Relaxed surfaces of LaAcAl2O6 (P4/mmm)

Miller indices refer to the conventional cell with roughly a = 3.8 Å, c = 7.6 Å. A slab's termination, or an adsorbate's site, needn't be the most stable one. Unless it was free, the lattice is the bulk crystal's, which may come from another functional.

A (110) slab (4 Ac, 8 Al, 4 La and 24 O atoms), relaxed in r2SCAN:
40
Lattice="5.4088 0 0 0 7.6542 0 0 0 26.6175" pbc="T T F"
O 1.62 1.83 8.218
O 3.789 5.824 8.218
Ac 2.704 3.827 9.08
La 2.704 0 9.192
O 0 3.827 9.216
O 0 0 9.297
Al 0.214 1.873 9.356
Al 5.195 5.781 9.356
O 3.948 1.907 10.316
O 1.461 5.747 10.316
O 1.223 1.889 10.857
O 4.186 5.765 10.857
O 2.704 0 11.918
Al 2.718 1.889 11.938
O 2.704 3.827 11.936
Al 2.691 5.765 11.938
La 0 0 11.975
Ac 0 3.827 11.956
O 4.198 1.866 13.119
O 1.211 5.788 13.119
O 1.494 1.866 13.499
O 3.915 5.788 13.499
La 2.704 0 14.643
O 0 0 14.7
Al 0.014 1.889 14.679
O 0 3.827 14.681
Ac 2.704 3.827 14.661
Al 5.395 5.765 14.679
O 3.927 1.889 15.76
O 1.482 5.765 15.76
O 1.243 1.907 16.302
O 4.165 5.747 16.302
O 2.704 0 17.321
Al 2.918 1.873 17.261
Al 2.49 5.781 17.261
La 0 0 17.426
O 2.704 3.827 17.402
Ac 0 3.827 17.538
O 4.324 1.83 18.399
O 1.084 5.824 18.399

A (110) slab (4 Ac, 8 Al, 4 La and 24 O atoms), relaxed in r2SCAN with the first 20 atoms held:
40
Lattice="5.4088 0 0 0 7.6542 0 0 0 25.2653" pbc="T T F"
O 1.352 1.876 10.604
O 4.057 1.876 10.604
O 1.352 5.778 10.604
O 4.057 5.778 10.604
La 0 0 11.957
O 2.704 0 11.957
Al 2.704 1.878 11.957
Ac 0 3.827 11.957
O 2.704 3.827 11.957
Al 2.704 5.776 11.957
O 1.352 1.876 13.309
O 4.057 1.876 13.309
O 1.352 5.778 13.309
O 4.057 5.778 13.309
O 0 0 14.661
La 2.704 0 14.661
Al 0 1.878 14.661
O 0 3.827 14.661
Ac 2.704 3.827 14.661
Al 0 5.776 14.661
O 1.353 1.86 8.016
O 4.056 1.86 8.016
O 1.353 5.795 8.016
O 4.056 5.795 8.016
Ac 2.704 3.827 8.648
La 2.704 0 8.827
Al 0 1.899 9.251
Al 0 5.755 9.251
O 0 0 9.446
O 0 3.827 9.389
O 1.297 1.889 16.14
O 4.112 1.889 16.14
O 1.297 5.765 16.14
O 4.112 5.765 16.14
La 0 0 17.231
O 2.704 0 17.321
Al 2.704 1.879 17.345
Al 2.704 5.776 17.345
Ac 0 3.827 17.379
O 2.704 3.827 17.371

A (201) slab (12 Ac, 24 Al, 12 La and 72 O atoms), relaxed in r2SCAN:
120
Lattice="7.6491 0 0 0 15.779 0 0 0 26.9316" pbc="T T F"
O 1.881 3.432 8.103
Ac 3.802 11.324 8.116
O 7.498 5.1 8.243
O 4.139 4.947 8.317
O 2.106 13.215 8.431
O 5.523 13.208 8.414
Al 1.675 5.162 8.456
Al 5.8 5.412 8.576
O 1.935 6.929 8.816
O 5.711 7.076 9.042
La 0.036 14.686 9.024
O 3.798 8.975 9.079
La 3.834 14.848 9.082
O 1.888 0.665 9.229
O 5.737 0.842 9.196
Al 1.887 8.71 9.373
O 0.02 8.783 9.43
Al 5.775 8.813 9.445
Ac 3.737 2.829 9.54
Ac 0.062 2.707 9.595
O 5.683 10.679 9.629
O 1.965 10.671 9.688
O 5.878 4.597 10.208
Al 1.889 12.546 10.229
Al 5.764 12.552 10.204
O 1.826 4.813 10.278
O 3.826 12.517 10.294
O 0 12.659 10.271
La 3.783 6.493 10.591
La 0.007 6.55 10.716
O 1.94 14.344 10.822
O 5.712 14.382 10.781
Al 1.897 0.424 11.138
O 7.648 0.374 11.088
Al 5.753 0.476 11.135
O 2.013 8.271 11.141
O 3.823 0.413 11.188
O 5.652 8.432 11.214
O 1.886 2.328 11.457
Ac 0.016 10.267 11.536
O 5.764 2.301 11.576
Ac 3.816 10.219 11.668
O 3.821 4.216 11.94
Al 5.753 4.16 12.024
O 5.743 12.026 12.044
Al 1.901 4.203 12.059
O 1.911 12.063 12.083
O 0.011 4.183 12.15
O 5.744 6.03 12.509
O 1.909 6.025 12.626
La 0.002 13.935 12.626
La 3.824 13.922 12.604
O 0.002 7.865 12.95
O 1.847 0.025 13.027
O 5.809 0.036 13.042
O 3.825 7.832 13.031
Al 1.938 7.866 13.018
Al 5.712 7.875 13.004
Ac 3.828 1.852 13.444
O 1.908 9.74 13.415
Ac 0.003 1.866 13.487
O 5.733 9.757 13.517
O 1.984 3.682 13.89
O 5.671 3.693 13.905
Al 1.888 11.622 13.927
Al 5.762 11.631 13.914
O 0 11.665 13.901
O 3.827 11.632 13.982
La 0 5.575 14.328
La 3.826 5.562 14.306
O 5.733 13.472 14.305
O 1.919 13.467 14.422
O 5.736 7.434 14.849
O 3.835 15.314 14.781
O 1.918 7.471 14.888
Al 1.928 15.337 14.907
Al 5.726 15.294 14.873
O 7.646 15.281 14.992
Ac 7.64 9.278 15.264
O 1.94 1.417 15.355
Ac 3.84 9.23 15.396
O 5.71 1.39 15.475
O 7.647 3.305 15.743
O 1.827 11.065 15.717
Al 1.929 3.242 15.797
O 3.823 3.344 15.844
Al 5.722 3.294 15.793
O 5.837 11.226 15.79
O 5.764 5.153 16.11
O 1.888 5.115 16.15
La 3.831 12.947 16.215
La 7.607 13.004 16.34
O 0.001 6.98 16.637
O 3.824 6.838 16.66
Al 1.94 6.945 16.728
Al 5.713 6.951 16.702
O 5.651 14.684 16.653
O 2.053 14.9 16.723
O 5.79 8.826 17.244
Ac 3.887 1.011 17.336
O 1.859 8.818 17.303
Ac 7.562 0.889 17.391
Al 1.951 10.684 17.486
O 3.844 10.714 17.502
Al 5.712 10.787 17.559
O 1.913 2.875 17.736
O 5.713 3.053 17.702
La 0.01 4.648 17.85
La 3.861 4.811 17.907
O 7.622 10.522 17.852
O 1.886 12.421 17.889
O 5.76 12.568 18.116
Al 1.975 14.085 18.356
O 1.698 6.289 18.518
O 5.93 6.282 18.5
Al 5.5 14.335 18.475
O 0.314 14.55 18.615
O 3.673 14.397 18.689
O 5.706 0.285 18.828
Ac 7.627 8.173 18.816

A (102) slab (4 Ac, 8 Al, 4 La and 24 O atoms), relaxed in r2SCAN with the first 16 atoms held:
40
Lattice="3.8246 0 0 0 10.8211 0 0 0 26.6477" pbc="T T F"
O 0 8.093 11.931
Al 1.912 8.094 11.933
Ac 0 0.004 11.958
O 0 2.735 11.984
Al 1.912 2.734 11.983
La 0 5.414 11.958
O 1.912 1.384 13.337
O 1.912 4.062 13.311
O 1.912 6.741 13.284
O 1.912 9.473 13.311
O 0 5.389 14.637
Al 1.912 5.391 14.638
O 0 0.032 14.69
Al 1.912 0.031 14.688
La 0 2.711 14.663
Ac 0 8.121 14.663
O 1.912 3.891 8.181
O 1.912 9.106 8.231
O 0 0.069 9.137
Ac 0 2.768 9.111
O 0 5.565 9.236
La 0 8.146 9.186
Al 1.912 10.591 9.303
Al 1.912 5.275 9.354
O 1.912 1.377 10.44
O 1.912 6.807 10.475
O 1.912 9.518 10.739
O 1.912 4.14 10.759
O 1.912 1.449 15.849
O 1.912 6.814 15.897
O 1.912 4.077 16.152
O 1.912 9.534 16.169
Al 1.912 2.505 17.276
Al 1.912 7.976 17.311
La 0 0.06 17.438
O 0 2.787 17.438
O 0 8.282 17.437
Ac 0 5.464 17.508
O 1.912 1.033 18.369
O 1.912 6.575 18.462
